Relaxed structures from a DFT study of gaseous GeH(OMe); name: hydrido(methoxo)germanium

They can include metastable forms and fragments. An ion may have rearranged or come apart. Learned potentials proposed many of the starting structures.

The neutral form of GeH(OMe) (1 C, 1 Ge, 4 H and 1 O atoms, singlet), relaxed in ωB97X-D3(BJ):
7
pbc="F F F"
Ge -1.849 -0.467 0.85
H -0.613 -0.727 1.851
C 0.551 0.242 -0.535
O -0.858 0.105 -0.502
H 0.955 -0.375 -1.343
H 0.808 1.286 -0.734
H 1.005 -0.065 0.413

The cation of GeH(OMe) (1 C, 1 Ge, 4 H and 1 O atoms, charge +1, doublet), relaxed in ωB97X-D3(BJ):
7
pbc="F F F"
Ge -1.145 -0.542 1.428
H -1.452 0.392 2.653
C 0.555 0.007 -0.894
O -0.097 0.267 0.378
H 0.416 -1.033 -1.188
H 0.113 0.681 -1.626
H 1.61 0.229 -0.751

The anion of GeH(OMe) (1 C, 1 Ge, 4 H and 1 O atoms, charge -1, doublet), relaxed in ωB97X-D3(BJ):
7
pbc="F F F"
Ge -2.065 -0.191 0.318
H -1.153 -0.262 1.67
C 0.673 0.098 -0.382
O -0.591 -0.221 -0.858
H 1.414 0.009 -1.194
H 0.73 1.131 0.006
H 0.992 -0.565 0.44
